Relaxed structures from a DFT study of the reaction Ge (adatom) + Si (top layer) → Ge (top layer) + Si (adatom) (incorporation of an adatom) on clean Si(001)-2×1

They can include metastable forms and reference structures, such as a clean host or a free molecule. Learned potentials proposed many of the starting structures, and made any amorphous part.

A slab (GeH32Si112), relaxed in r2SCAN+rVV10 with the first 64 atoms held:
145
Lattice="15.3748 0 0 0 15.3748 0 0 0 25" pbc="T T F"
H 1.922 0.789 6
H 5.766 0.789 6
H 9.609 0.789 6
H 13.453 0.789 6
H 1.922 3.055 6
H 5.766 3.055 6
H 9.609 3.055 6
H 13.453 3.055 6
H 1.922 4.633 6
H 5.766 4.633 6
H 9.609 4.633 6
H 13.453 4.633 6
H 1.922 6.899 6
H 5.766 6.899 6
H 9.609 6.899 6
H 13.453 6.899 6
H 1.922 8.476 6
H 5.766 8.476 6
H 9.609 8.476 6
H 13.453 8.476 6
H 1.922 10.742 6
H 5.766 10.742 6
H 9.609 10.742 6
H 13.453 10.742 6
H 1.922 12.32 6
H 5.766 12.32 6
H 9.609 12.32 6
H 13.453 12.32 6
H 1.922 14.586 6
H 5.766 14.586 6
H 9.609 14.586 6
H 13.453 14.586 6
Si 1.922 1.922 6.968
Si 5.766 1.922 6.968
Si 9.609 1.922 6.968
Si 13.453 1.922 6.968
Si 1.922 5.766 6.968
Si 5.766 5.766 6.968
Si 9.609 5.766 6.968
Si 13.453 5.766 6.968
Si 1.922 9.609 6.968
Si 5.766 9.609 6.968
Si 9.609 9.609 6.968
Si 13.453 9.609 6.968
Si 1.922 13.453 6.968
Si 5.766 13.453 6.968
Si 9.609 13.453 6.968
Si 13.453 13.453 6.968
Si 0 1.922 8.327
Si 3.844 1.922 8.327
Si 7.687 1.922 8.327
Si 11.531 1.922 8.327
Si 0 5.766 8.327
Si 3.844 5.766 8.327
Si 7.687 5.766 8.327
Si 11.531 5.766 8.327
Si 0 9.609 8.327
Si 3.844 9.609 8.327
Si 7.687 9.609 8.327
Si 11.531 9.609 8.327
Si 0 13.453 8.327
Si 3.844 13.453 8.327
Si 7.687 13.453 8.327
Si 11.531 13.453 8.327
Si 3.897 0.002 9.674
Si 15.347 -0.001 9.691
Si 3.865 3.842 9.689
Si 7.644 3.849 9.701
Si 11.544 3.844 9.692
Si 15.304 3.847 9.689
Si 3.892 7.683 9.673
Si 7.654 7.687 9.685
Si 11.564 7.695 9.694
Si 15.361 7.678 9.672
Si 3.866 11.531 9.679
Si 7.641 11.531 9.687
Si 11.557 11.531 9.674
Si 15.337 11.543 9.659
Si 7.68 15.368 9.693
Si 11.588 15.369 9.69
Si 1.948 0.003 10.938
Si 1.889 3.844 10.939
Si 1.945 7.684 10.94
Si 1.901 11.533 10.936
Si 9.599 3.864 10.986
Si 9.601 7.683 10.973
Si 9.602 11.521 10.952
Si 9.643 15.357 10.975
Si 5.782 0.009 11.122
Si 5.744 3.846 11.15
Si 5.764 7.665 11.125
Si 13.483 7.664 11.105
Si 5.744 11.521 11.13
Si 13.459 11.568 11.086
Si 13.469 -0.001 11.158
Si 13.414 3.857 11.157
Si 1.92 1.923 12.267
Si 9.624 1.917 12.289
Si 1.913 5.764 12.27
Si 9.583 5.787 12.331
Si 1.904 9.611 12.259
Si 9.533 9.619 12.302
Si 9.687 13.414 12.305
Si 1.924 13.455 12.261
Si 13.523 9.626 12.409
Si 5.762 1.913 12.549
Si 5.708 9.59 12.516
Si 5.722 13.457 12.509
Si 13.448 1.929 12.56
Si 5.771 5.761 12.563
Si 13.427 5.787 12.576
Si 13.455 13.443 12.566
Si 11.505 9.619 13.571
Si 7.749 13.425 13.742
Si 3.734 1.817 13.803
Si 11.428 1.83 13.824
Si 0.105 2.029 13.806
Si 7.793 1.994 13.803
Si 0.093 5.655 13.802
Si 7.791 5.772 13.824
Si 3.732 5.877 13.8
Si 7.675 9.399 13.818
Si 3.708 9.492 13.794
Si 0.084 9.716 13.785
Si 0.114 13.343 13.796
Si 3.726 13.564 13.806
Si 11.412 5.918 13.884
Si 11.453 13.448 13.88
Si 0.991 0 14.537
Si 2.851 3.849 14.536
Si 0.965 7.688 14.528
Si 8.574 11.399 14.501
Si 2.842 11.528 14.527
Si 8.757 15.371 14.539
Si 10.516 3.862 14.566
Si 10.556 7.854 15.016
Si 10.871 11.419 15.02
Si 8.297 3.859 15.159
Si 10.957 15.348 15.247
Si 3.215 0.005 15.266
Si 0.626 3.844 15.263
Si 8.183 7.623 15.256
Si 3.189 7.687 15.26
Si 0.615 11.523 15.25
Ge 12.07 9.482 15.997

A slab (GeH32Si112), relaxed in r2SCAN+rVV10 with the first 64 atoms held:
145
Lattice="15.3748 0 0 0 15.3748 0 0 0 25" pbc="T T F"
H 1.922 0.789 6
H 5.766 0.789 6
H 9.609 0.789 6
H 13.453 0.789 6
H 1.922 3.055 6
H 5.766 3.055 6
H 9.609 3.055 6
H 13.453 3.055 6
H 1.922 4.633 6
H 5.766 4.633 6
H 9.609 4.633 6
H 13.453 4.633 6
H 1.922 6.899 6
H 5.766 6.899 6
H 9.609 6.899 6
H 13.453 6.899 6
H 1.922 8.476 6
H 5.766 8.476 6
H 9.609 8.476 6
H 13.453 8.476 6
H 1.922 10.742 6
H 5.766 10.742 6
H 9.609 10.742 6
H 13.453 10.742 6
H 1.922 12.32 6
H 5.766 12.32 6
H 9.609 12.32 6
H 13.453 12.32 6
H 1.922 14.586 6
H 5.766 14.586 6
H 9.609 14.586 6
H 13.453 14.586 6
Si 1.922 1.922 6.968
Si 5.766 1.922 6.968
Si 9.609 1.922 6.968
Si 13.453 1.922 6.968
Si 1.922 5.766 6.968
Si 5.766 5.766 6.968
Si 9.609 5.766 6.968
Si 13.453 5.766 6.968
Si 1.922 9.609 6.968
Si 5.766 9.609 6.968
Si 9.609 9.609 6.968
Si 13.453 9.609 6.968
Si 1.922 13.453 6.968
Si 5.766 13.453 6.968
Si 9.609 13.453 6.968
Si 13.453 13.453 6.968
Si 0 1.922 8.327
Si 3.844 1.922 8.327
Si 7.687 1.922 8.327
Si 11.531 1.922 8.327
Si 0 5.766 8.327
Si 3.844 5.766 8.327
Si 7.687 5.766 8.327
Si 11.531 5.766 8.327
Si 0 9.609 8.327
Si 3.844 9.609 8.327
Si 7.687 9.609 8.327
Si 11.531 9.609 8.327
Si 0 13.453 8.327
Si 3.844 13.453 8.327
Si 7.687 13.453 8.327
Si 11.531 13.453 8.327
Si 3.909 0 9.683
Si 15.358 0.001 9.682
Si 3.874 3.848 9.698
Si 7.63 3.846 9.693
Si 11.534 3.847 9.698
Si 15.313 3.843 9.681
Si 3.898 7.678 9.665
Si 7.679 7.689 9.688
Si 11.596 7.686 9.685
Si 15.366 7.684 9.679
Si 3.844 11.541 9.666
Si 7.631 11.531 9.677
Si 11.551 11.534 9.682
Si 15.315 11.534 9.675
Si 7.669 15.369 9.692
Si 11.579 15.367 9.696
Si 1.952 0.004 10.937
Si 1.894 3.847 10.94
Si 1.957 7.684 10.937
Si 1.89 11.532 10.939
Si 9.586 11.514 10.944
Si 9.57 3.86 10.98
Si 9.648 7.662 10.96
Si 9.624 15.352 10.978
Si 5.794 0.011 11.148
Si 13.481 0.005 11.137
Si 13.427 3.843 11.137
Si 5.776 7.659 11.105
Si 13.494 7.676 11.128
Si 13.435 11.533 11.129
Si 5.72 11.56 11.094
Si 5.755 3.867 11.168
Si 1.92 1.924 12.266
Si 9.599 1.913 12.283
Si 1.928 5.767 12.272
Si 9.584 5.775 12.337
Si 1.94 9.607 12.26
Si 9.689 9.599 12.263
Si 9.585 13.403 12.313
Si 1.919 13.456 12.261
Si 5.702 9.615 12.418
Si 13.45 1.923 12.549
Si 13.458 5.759 12.545
Si 13.506 9.605 12.514
Si 5.743 13.453 12.545
Si 13.472 13.456 12.539
Si 5.768 1.933 12.561
Si 5.801 5.794 12.598
Si 7.737 9.614 13.559
Si 3.734 1.826 13.801
Si 11.418 1.83 13.799
Si 0.104 2.028 13.802
Si 7.789 2.054 13.827
Si 0.109 5.659 13.803
Si 3.748 5.885 13.806
Si 11.444 5.882 13.811
Si 3.761 9.505 13.79
Si 11.514 9.454 13.784
Si 0.133 9.708 13.791
Si 0.115 13.343 13.805
Si 7.739 13.352 13.849
Si 3.726 13.572 13.8
Si 11.453 13.559 13.805
Si 7.822 5.813 13.905
Si 0.992 0.002 14.538
Si 2.851 3.858 14.534
Si 10.554 3.87 14.544
Si 1.009 7.681 14.537
Si 2.867 11.53 14.523
Si 10.702 11.483 14.498
Si 8.66 0.014 14.566
Si 8.602 7.821 14.982
Si 8.409 11.393 15.037
Si 10.891 0.002 15.235
Si 8.34 3.889 15.242
Si 3.216 0.01 15.264
Si 0.627 3.844 15.258
Si 3.24 7.701 15.261
Si 10.984 7.698 15.284
Si 0.644 11.521 15.255
Ge 7.142 9.491 15.995

A slab (GeH32Si112), relaxed in r2SCAN+rVV10 with the first 64 atoms held:
145
Lattice="15.3748 0 0 0 15.3748 0 0 0 25" pbc="T T F"
H 1.922 0.789 6
H 5.766 0.789 6
H 9.609 0.789 6
H 13.453 0.789 6
H 1.922 3.055 6
H 5.766 3.055 6
H 9.609 3.055 6
H 13.453 3.055 6
H 1.922 4.633 6
H 5.766 4.633 6
H 9.609 4.633 6
H 13.453 4.633 6
H 1.922 6.899 6
H 5.766 6.899 6
H 9.609 6.899 6
H 13.453 6.899 6
H 1.922 8.476 6
H 5.766 8.476 6
H 9.609 8.476 6
H 13.453 8.476 6
H 1.922 10.742 6
H 5.766 10.742 6
H 9.609 10.742 6
H 13.453 10.742 6
H 1.922 12.32 6
H 5.766 12.32 6
H 9.609 12.32 6
H 13.453 12.32 6
H 1.922 14.586 6
H 5.766 14.586 6
H 9.609 14.586 6
H 13.453 14.586 6
Si 1.922 1.922 6.968
Si 5.766 1.922 6.968
Si 9.609 1.922 6.968
Si 13.453 1.922 6.968
Si 1.922 5.766 6.968
Si 5.766 5.766 6.968
Si 9.609 5.766 6.968
Si 13.453 5.766 6.968
Si 1.922 9.609 6.968
Si 5.766 9.609 6.968
Si 9.609 9.609 6.968
Si 13.453 9.609 6.968
Si 1.922 13.453 6.968
Si 5.766 13.453 6.968
Si 9.609 13.453 6.968
Si 13.453 13.453 6.968
Si 0 1.922 8.327
Si 3.844 1.922 8.327
Si 7.687 1.922 8.327
Si 11.531 1.922 8.327
Si 0 5.766 8.327
Si 3.844 5.766 8.327
Si 7.687 5.766 8.327
Si 11.531 5.766 8.327
Si 0 9.609 8.327
Si 3.844 9.609 8.327
Si 7.687 9.609 8.327
Si 11.531 9.609 8.327
Si 0 13.453 8.327
Si 3.844 13.453 8.327
Si 7.687 13.453 8.327
Si 11.531 13.453 8.327
Si 7.632 0.003 9.688
Si 11.545 -0.001 9.686
Si 3.911 3.845 9.682
Si 7.667 3.842 9.685
Si 11.587 3.844 9.684
Si 15.362 3.846 9.684
Si 3.866 7.685 9.689
Si 7.623 7.688 9.681
Si 11.55 7.69 9.68
Si 15.315 7.688 9.68
Si 3.903 11.529 9.678
Si 7.673 11.533 9.691
Si 11.588 11.532 9.688
Si 15.351 11.532 9.69
Si 3.859 15.372 9.679
Si 15.32 15.37 9.672
Si 1.956 3.845 10.941
Si 9.633 3.844 10.945
Si 1.894 7.685 10.939
Si 9.582 7.697 10.931
Si 1.95 11.53 10.939
Si 1.893 15.372 10.937
Si 9.586 0.018 10.96
Si 9.64 11.545 10.961
Si 5.793 3.838 11.147
Si 13.48 3.845 11.133
Si 13.426 7.696 11.136
Si 5.787 11.521 11.135
Si 5.733 15.365 11.129
Si 13.436 15.357 11.117
Si 5.744 7.675 11.152
Si 13.471 11.535 11.153
Si 9.577 5.773 12.246
Si 1.927 1.919 12.262
Si 9.578 1.941 12.291
Si 1.927 5.766 12.271
Si 1.919 9.607 12.265
Si 9.597 9.611 12.276
Si 1.914 13.451 12.266
Si 9.593 13.473 12.292
Si 5.762 1.903 12.537
Si 13.492 1.901 12.504
Si 13.467 5.772 12.538
Si 5.761 9.603 12.549
Si 5.749 13.441 12.532
Si 5.788 5.753 12.573
Si 13.446 9.61 12.559
Si 13.439 13.462 12.563
Si 11.481 1.978 13.749
Si 11.41 5.77 13.748
Si 0.116 1.806 13.795
Si 7.775 1.835 13.794
Si 3.741 2.021 13.795
Si 3.745 5.653 13.808
Si 7.842 5.839 13.816
Si 0.11 5.875 13.807
Si 0.106 9.499 13.803
Si 7.78 9.496 13.812
Si 3.732 9.712 13.8
Si 11.415 9.74 13.814
Si 3.731 13.339 13.798
Si 11.407 13.405 13.832
Si 0.1 13.56 13.805
Si 7.754 13.565 13.8
Si 0.989 3.839 14.531
Si 2.854 7.681 14.539
Si 0.988 11.53 14.535
Si 8.639 11.542 14.529
Si 2.854 15.37 14.533
Si 10.474 0.044 14.593
Si 10.479 7.744 14.564
Si 8.31 3.814 14.965
Si 10.903 3.854 15.007
Si 10.863 11.563 15.243
Si 8.223 0.013 15.293
Si 3.212 3.834 15.256
Si 0.629 7.688 15.268
Si 8.265 7.677 15.282
Si 3.212 11.527 15.26
Si 0.629 15.372 15.264
Ge 9.586 2.77 16.666

A slab (GeH32Si112), relaxed in r2SCAN+rVV10 with the first 64 atoms held:
145
Lattice="15.3748 0 0 0 15.3748 0 0 0 25" pbc="T T F"
H 1.922 0.789 6
H 5.766 0.789 6
H 9.609 0.789 6
H 13.453 0.789 6
H 1.922 3.055 6
H 5.766 3.055 6
H 9.609 3.055 6
H 13.453 3.055 6
H 1.922 4.633 6
H 5.766 4.633 6
H 9.609 4.633 6
H 13.453 4.633 6
H 1.922 6.899 6
H 5.766 6.899 6
H 9.609 6.899 6
H 13.453 6.899 6
H 1.922 8.476 6
H 5.766 8.476 6
H 9.609 8.476 6
H 13.453 8.476 6
H 1.922 10.742 6
H 5.766 10.742 6
H 9.609 10.742 6
H 13.453 10.742 6
H 1.922 12.32 6
H 5.766 12.32 6
H 9.609 12.32 6
H 13.453 12.32 6
H 1.922 14.586 6
H 5.766 14.586 6
H 9.609 14.586 6
H 13.453 14.586 6
Si 1.922 1.922 6.968
Si 5.766 1.922 6.968
Si 9.609 1.922 6.968
Si 13.453 1.922 6.968
Si 1.922 5.766 6.968
Si 5.766 5.766 6.968
Si 9.609 5.766 6.968
Si 13.453 5.766 6.968
Si 1.922 9.609 6.968
Si 5.766 9.609 6.968
Si 9.609 9.609 6.968
Si 13.453 9.609 6.968
Si 1.922 13.453 6.968
Si 5.766 13.453 6.968
Si 9.609 13.453 6.968
Si 13.453 13.453 6.968
Si 0 1.922 8.327
Si 3.844 1.922 8.327
Si 7.687 1.922 8.327
Si 11.531 1.922 8.327
Si 0 5.766 8.327
Si 3.844 5.766 8.327
Si 7.687 5.766 8.327
Si 11.531 5.766 8.327
Si 0 9.609 8.327
Si 3.844 9.609 8.327
Si 7.687 9.609 8.327
Si 11.531 9.609 8.327
Si 0 13.453 8.327
Si 3.844 13.453 8.327
Si 7.687 13.453 8.327
Si 11.531 13.453 8.327
Si 3.866 0.001 9.689
Si 7.63 0.001 9.687
Si 11.545 0.001 9.69
Si 3.899 3.839 9.672
Si 7.673 3.843 9.686
Si 11.587 3.846 9.688
Si 15.358 3.841 9.679
Si 3.857 7.689 9.684
Si 7.631 7.688 9.683
Si 11.552 7.686 9.685
Si 15.308 7.688 9.683
Si 3.904 11.532 9.681
Si 7.668 11.534 9.68
Si 11.595 11.531 9.681
Si 15.353 11.529 9.689
Si 15.315 15.373 9.679
Si 1.951 3.841 10.937
Si 1.887 7.688 10.941
Si 9.585 7.689 10.944
Si 1.951 11.529 10.94
Si 9.635 11.542 10.93
Si 1.894 15.373 10.94
Si 9.579 0.013 10.959
Si 9.633 3.862 10.961
Si 5.783 3.825 11.117
Si 13.485 3.835 11.131
Si 5.739 7.688 11.132
Si 13.425 7.682 11.148
Si 5.793 11.538 11.136
Si 13.431 15.366 11.136
Si 5.746 0.002 11.151
Si 13.474 11.519 11.152
Si 9.641 9.619 12.246
Si 1.93 1.921 12.265
Si 9.624 1.94 12.291
Si 1.917 5.762 12.263
Si 9.639 5.787 12.29
Si 1.918 9.609 12.27
Si 1.927 13.451 12.267
Si 9.622 13.456 12.274
Si 13.467 1.911 12.536
Si 5.728 5.745 12.503
Si 13.456 5.747 12.539
Si 5.753 9.613 12.54
Si 13.457 13.448 12.549
Si 5.778 1.929 12.56
Si 13.431 9.598 12.573
Si 5.773 13.452 12.556
Si 7.739 5.816 13.747
Si 0.114 1.809 13.798
Si 7.808 1.861 13.829
Si 3.744 2.03 13.803
Si 11.459 2.035 13.803
Si 3.73 5.651 13.794
Si 11.44 5.685 13.794
Si 0.103 5.863 13.797
Si 0.099 9.496 13.808
Si 7.81 9.606 13.751
Si 3.734 9.719 13.807
Si 11.376 9.686 13.814
Si 3.741 13.344 13.804
Si 11.437 13.344 13.811
Si 0.111 13.553 13.801
Si 7.804 13.578 13.811
Si 2.859 0 14.535
Si 10.572 0.012 14.532
Si 0.997 3.838 14.532
Si 2.857 7.684 14.531
Si 0.991 11.523 14.54
Si 8.736 3.875 14.585
Si 8.739 11.581 14.563
Si 8.323 7.691 15.009
Si 10.908 7.665 14.967
Si 8.346 0.023 15.248
Si 3.22 3.842 15.264
Si 10.983 3.86 15.285
Si 0.634 7.677 15.255
Si 3.217 11.532 15.267
Si 10.953 11.523 15.281
Si 0.635 15.37 15.257
Ge 9.641 6.626 16.682

A slab (GeH32Si112), relaxed in r2SCAN+rVV10 with the first 64 atoms held:
145
Lattice="15.3748 0 0 0 15.3748 0 0 0 25" pbc="T T F"
H 1.922 0.789 6
H 5.766 0.789 6
H 9.609 0.789 6
H 13.453 0.789 6
H 1.922 3.055 6
H 5.766 3.055 6
H 9.609 3.055 6
H 13.453 3.055 6
H 1.922 4.633 6
H 5.766 4.633 6
H 9.609 4.633 6
H 13.453 4.633 6
H 1.922 6.899 6
H 5.766 6.899 6
H 9.609 6.899 6
H 13.453 6.899 6
H 1.922 8.476 6
H 5.766 8.476 6
H 9.609 8.476 6
H 13.453 8.476 6
H 1.922 10.742 6
H 5.766 10.742 6
H 9.609 10.742 6
H 13.453 10.742 6
H 1.922 12.32 6
H 5.766 12.32 6
H 9.609 12.32 6
H 13.453 12.32 6
H 1.922 14.586 6
H 5.766 14.586 6
H 9.609 14.586 6
H 13.453 14.586 6
Si 1.922 1.922 6.968
Si 5.766 1.922 6.968
Si 9.609 1.922 6.968
Si 13.453 1.922 6.968
Si 1.922 5.766 6.968
Si 5.766 5.766 6.968
Si 9.609 5.766 6.968
Si 13.453 5.766 6.968
Si 1.922 9.609 6.968
Si 5.766 9.609 6.968
Si 9.609 9.609 6.968
Si 13.453 9.609 6.968
Si 1.922 13.453 6.968
Si 5.766 13.453 6.968
Si 9.609 13.453 6.968
Si 13.453 13.453 6.968
Si 0 1.922 8.327
Si 3.844 1.922 8.327
Si 7.687 1.922 8.327
Si 11.531 1.922 8.327
Si 0 5.766 8.327
Si 3.844 5.766 8.327
Si 7.687 5.766 8.327
Si 11.531 5.766 8.327
Si 0 9.609 8.327
Si 3.844 9.609 8.327
Si 7.687 9.609 8.327
Si 11.531 9.609 8.327
Si 0 13.453 8.327
Si 3.844 13.453 8.327
Si 7.687 13.453 8.327
Si 11.531 13.453 8.327
Si 3.904 0.002 9.678
Si 7.674 -0.001 9.69
Si 11.589 -0.001 9.688
Si 15.352 -0.001 9.69
Si 3.866 3.846 9.689
Si 7.624 3.844 9.681
Si 11.55 3.841 9.68
Si 15.314 3.843 9.681
Si 3.91 7.686 9.682
Si 7.667 7.688 9.685
Si 11.588 7.687 9.683
Si 15.362 7.686 9.684
Si 3.86 11.533 9.679
Si 7.631 11.528 9.688
Si 11.545 11.532 9.686
Si 15.319 11.535 9.672
Si 1.95 0.002 10.94
Si 1.893 3.845 10.94
Si 9.583 3.834 10.932
Si 1.956 7.687 10.941
Si 9.634 7.686 10.944
Si 1.893 11.534 10.937
Si 9.586 11.514 10.96
Si 9.64 15.361 10.96
Si 5.787 0.009 11.135
Si 13.425 3.837 11.136
Si 5.793 7.692 11.147
Si 13.48 7.687 11.133
Si 5.733 11.54 11.13
Si 13.435 11.549 11.118
Si 5.744 3.856 11.152
Si 13.472 15.372 11.152
Si 9.578 5.758 12.248
Si 1.917 1.924 12.267
Si 9.596 1.919 12.274
Si 1.927 5.765 12.27
Si 1.928 9.613 12.263
Si 9.58 9.589 12.288
Si 9.594 13.434 12.292
Si 1.914 13.454 12.266
Si 5.761 1.927 12.549
Si 13.465 5.761 12.54
Si 5.763 9.627 12.537
Si 13.49 9.63 12.505
Si 5.751 13.464 12.535
Si 13.445 1.922 12.557
Si 5.787 5.777 12.573
Si 13.44 13.445 12.562
Si 11.478 9.558 13.749
Si 3.733 1.821 13.801
Si 11.414 1.796 13.812
Si 0.103 2.031 13.804
Si 7.782 2.031 13.811
Si 0.11 5.655 13.806
Si 7.842 5.69 13.815
Si 11.409 5.77 13.753
Si 3.745 5.878 13.807
Si 3.742 9.511 13.796
Si 0.114 9.725 13.795
Si 7.779 9.687 13.793
Si 0.1 13.344 13.803
Si 7.758 13.339 13.803
Si 11.409 13.512 13.831
Si 3.73 13.567 13.798
Si 0.986 0 14.535
Si 2.853 3.851 14.54
Si 0.988 7.691 14.531
Si 2.853 11.536 14.534
Si 8.645 15.362 14.532
Si 10.48 3.794 14.563
Si 10.477 11.498 14.585
Si 8.308 7.71 14.97
Si 10.896 7.684 15.013
Si 10.87 15.351 15.248
Si 3.209 0.005 15.257
Si 0.627 3.843 15.267
Si 8.265 3.851 15.28
Si 3.21 7.697 15.255
Si 0.628 11.533 15.264
Si 8.229 11.512 15.287
Ge 9.575 8.752 16.683

A slab (GeH32Si112), relaxed in r2SCAN+rVV10 with the first 64 atoms held:
145
Lattice="15.3748 0 0 0 15.3748 0 0 0 25" pbc="T T F"
H 1.922 0.789 6
H 5.766 0.789 6
H 9.609 0.789 6
H 13.453 0.789 6
H 1.922 3.055 6
H 5.766 3.055 6
H 9.609 3.055 6
H 13.453 3.055 6
H 1.922 4.633 6
H 5.766 4.633 6
H 9.609 4.633 6
H 13.453 4.633 6
H 1.922 6.899 6
H 5.766 6.899 6
H 9.609 6.899 6
H 13.453 6.899 6
H 1.922 8.476 6
H 5.766 8.476 6
H 9.609 8.476 6
H 13.453 8.476 6
H 1.922 10.742 6
H 5.766 10.742 6
H 9.609 10.742 6
H 13.453 10.742 6
H 1.922 12.32 6
H 5.766 12.32 6
H 9.609 12.32 6
H 13.453 12.32 6
H 1.922 14.586 6
H 5.766 14.586 6
H 9.609 14.586 6
H 13.453 14.586 6
Si 1.922 1.922 6.968
Si 5.766 1.922 6.968
Si 9.609 1.922 6.968
Si 13.453 1.922 6.968
Si 1.922 5.766 6.968
Si 5.766 5.766 6.968
Si 9.609 5.766 6.968
Si 13.453 5.766 6.968
Si 1.922 9.609 6.968
Si 5.766 9.609 6.968
Si 9.609 9.609 6.968
Si 13.453 9.609 6.968
Si 1.922 13.453 6.968
Si 5.766 13.453 6.968
Si 9.609 13.453 6.968
Si 13.453 13.453 6.968
Si 0 1.922 8.327
Si 3.844 1.922 8.327
Si 7.687 1.922 8.327
Si 11.531 1.922 8.327
Si 0 5.766 8.327
Si 3.844 5.766 8.327
Si 7.687 5.766 8.327
Si 11.531 5.766 8.327
Si 0 9.609 8.327
Si 3.844 9.609 8.327
Si 7.687 9.609 8.327
Si 11.531 9.609 8.327
Si 0 13.453 8.327
Si 3.844 13.453 8.327
Si 7.687 13.453 8.327
Si 11.531 13.453 8.327
Si 7.674 0.001 9.69
Si 11.588 0.001 9.689
Si 15.351 0.002 9.69
Si 3.86 3.841 9.678
Si 7.632 3.847 9.688
Si 11.546 3.843 9.686
Si 15.32 3.839 9.672
Si 3.91 7.689 9.681
Si 7.667 7.686 9.685
Si 11.587 7.687 9.684
Si 15.362 7.69 9.684
Si 3.867 11.528 9.689
Si 7.624 11.531 9.682
Si 11.549 11.533 9.681
Si 15.315 11.533 9.68
Si 3.903 15.372 9.678
Si 1.949 -0.001 10.94
Si 1.893 3.84 10.937
Si 1.957 7.689 10.94
Si 9.632 7.686 10.946
Si 1.893 11.53 10.94
Si 9.582 11.536 10.934
Si 9.639 0.011 10.962
Si 9.587 3.857 10.959
Si 5.733 3.832 11.128
Si 13.437 3.826 11.117
Si 5.792 7.683 11.145
Si 13.48 7.691 11.132
Si 13.426 11.542 11.135
Si 5.787 15.363 11.134
Si 13.47 0.007 11.154
Si 5.745 11.518 11.153
Si 1.913 1.921 12.268
Si 9.595 1.939 12.293
Si 1.929 5.763 12.26
Si 9.58 5.78 12.289
Si 1.928 9.61 12.27
Si 9.579 9.611 12.252
Si 1.916 13.452 12.266
Si 9.596 13.452 12.277
Si 5.749 1.908 12.531
Si 5.76 5.746 12.532
Si 13.494 5.746 12.501
Si 13.469 9.619 12.537
Si 13.438 1.934 12.565
Si 5.788 9.596 12.573
Si 5.762 13.446 12.551
Si 13.445 13.456 12.558
Si 11.484 5.827 13.746
Si 11.415 9.622 13.75
Si 3.732 1.807 13.799
Si 11.405 1.883 13.835
Si 0.1 2.034 13.806
Si 7.755 2.029 13.798
Si 0.118 5.652 13.792
Si 7.773 5.679 13.789
Si 3.742 5.863 13.793
Si 3.746 9.496 13.808
Si 0.112 9.723 13.807
Si 7.842 9.679 13.821
Si 0.103 13.347 13.804
Si 7.781 13.339 13.816
Si 3.731 13.553 13.799
Si 11.415 13.591 13.815
Si 0.986 0.003 14.536
Si 8.643 0.009 14.532
Si 2.854 3.837 14.533
Si 0.989 7.686 14.529
Si 2.853 11.523 14.539
Si 10.472 3.901 14.599
Si 10.48 11.594 14.566
Si 8.307 7.651 14.968
Si 10.903 7.702 15.002
Si 10.868 0.037 15.249
Si 0.63 3.845 15.264
Si 8.216 3.857 15.285
Si 3.211 7.676 15.254
Si 0.628 11.535 15.267
Si 8.267 11.519 15.285
Si 3.21 15.369 15.258
Ge 9.599 6.585 16.648
